Relaxed surfaces of BeHgSi2As4 (I-4)

Miller indices refer to the conventional cell with roughly a = 5.6 Å, c = 10.9 Å. A slab's termination, or an adsorbate's site, needn't be the most stable one. Unless it was free, the lattice is the bulk crystal's, which may come from another functional.

A (100) slab (16 As, 4 Be, 4 Hg and 8 Si atoms), relaxed in r2SCAN:
32
Lattice="5.5911 0 0 0 10.9356 0 0 0 25.1884" pbc="T T F"
As 3.618 1.689 7.163
As 1.859 3.53 7.216
Hg 0.955 9.207 8.236
Si 0.005 2.606 8.438
Si 2.656 0.106 8.712
Be 2.52 4.879 8.894
As 4.448 4.265 9.661
As 1.459 6.719 9.726
As 4.217 9.621 9.827
As 1.078 1.24 10.015
Si 2.848 8.118 11.094
Hg 2.851 2.808 11.153
Si 0.078 5.511 11.237
Be 5.493 10.816 11.303
As 1.486 9.618 12.409
As 4.096 6.706 12.515
As 4.29 1.238 12.674
As 1.31 4.15 12.779
Be 2.894 5.348 13.886
Si 2.717 0.043 13.952
Hg 5.536 8.275 14.035
Si 5.539 2.65 14.094
As 1.718 6.708 15.174
As 4.17 4.153 15.361
As 1.336 1.251 15.462
As 3.939 9.732 15.528
Be 0.275 10.347 16.294
Si 0.139 5.574 16.476
Si 2.791 8.073 16.75
Hg 1.84 3.739 16.953
As 4.769 7.157 18.026
As 0.937 8.998 17.972

A (110) slab (12 As, 3 Be, 3 Hg and 6 Si atoms), relaxed in r2SCAN with the first 8 atoms held:
24
Lattice="6.7474 0 0 -2.1145 6.4075 0 0 0 24.2178" pbc="T T F"
As 4.519 4.112 11.023
Be 0 0 11.168
Si 2.316 3.204 11.168
As 2.145 0.827 11.312
Si 3.374 0 13.145
As 5.647 0.617 13.095
Hg -1.057 3.204 13.145
As 1.385 4.055 13.194
As 2.167 0.96 6.626
As 4.661 3.976 7.175
Be 2.558 2.938 7.667
Si -1.671 6.302 7.705
Hg 3.148 0.08 8.957
Si 5.684 3.176 9.151
As 1.21 3.853 9.184
As 5.699 0.81 9.286
As 2.185 0.924 14.965
Si -0.001 0.002 15.115
Be 2.251 3.2 15.168
As 4.424 4.036 15.339
Si -0.647 3.041 16.556
Hg 1.514 6.124 16.727
As 5.955 0.816 17.17
As 1.385 3.653 17.278

A (121) slab (20 As, 5 Be, 5 Hg and 10 Si atoms), relaxed in r2SCAN with the first 16 atoms held:
40
Lattice="6.7474 0 0 0.202 10.3926 0 0 0 25.999" pbc="T T F"
Be 4.633 8.934 10.726
As 2.488 8.114 10.907
Si 3.374 2.256 11.336
As 1.1 1.704 11.616
Si 2.316 5.971 11.945
As 0.114 5.186 12.424
Hg 1.259 9.686 12.554
As 5.564 8.879 12.832
Be 6.747 3.008 13.164
As 4.603 2.188 13.345
Si 5.69 6.723 13.773
As 3.417 6.171 14.054
Si 4.431 0.045 14.382
As 2.43 9.653 14.861
Hg 3.374 3.76 14.992
As 0.931 2.954 15.27
Si 4.684 6.479 7.433
As 2.281 6.499 7.454
As 0.869 10.195 7.807
As 0.134 3.431 8.078
Hg 3.018 0.523 8.188
Be 1.851 4.647 8.712
Si 1.232 8.053 8.874
As 5.659 7.686 9.223
Si 0.126 1.546 9.43
Hg 5.897 5.071 9.886
As 4.683 0.743 10.049
As 3.321 4.433 10.429
Be 2.372 7.482 15.659
As 0.219 6.697 15.843
Si 1.091 0.88 16.306
As 5.512 0.184 16.528
Si 0.169 4.488 16.786
Hg 5.206 8.034 17.198
Be 4.125 1.714 17.398
As 4.783 3.775 17.4
Si 3.122 5.196 17.965
As 2.863 7.438 17.972
As 2.135 1.462 18.367
As 1.394 3.852 18.773

A (101) slab (12 As, 3 Be, 3 Hg and 6 Si atoms), relaxed in r2SCAN with the first 10 atoms held:
24
Lattice="5.5911 0 0 -2.7955 6.141 0 0 0 28.4444" pbc="T T F"
Hg 2.796 2.434 11.418
As 4.331 0.449 12.048
Si 0 4.868 12.663
As 1.331 3.054 13.459
Si 0 1.162 13.907
As -1.535 5.378 14.418
Be 2.796 3.596 15.152
As 4.26 1.906 15.704
Hg 0 6.03 16.396
As 1.535 4.045 17.026
As 3.906 3.337 7.345
As 1.535 5.568 8.313
Si 3.167 1.5 8.495
Si -0.006 3.823 8.881
As 1.093 1.774 9.458
Be 2.78 6.067 10.167
As -1.296 4.466 10.757
Si 0.012 2.332 17.602
As 1.264 0.487 18.468
Si 2.687 4.765 18.944
As 3.993 2.779 19.357
Be 3.089 0.779 19.651
Hg 0.103 3.822 20.89
As 1.73 5.702 20.89
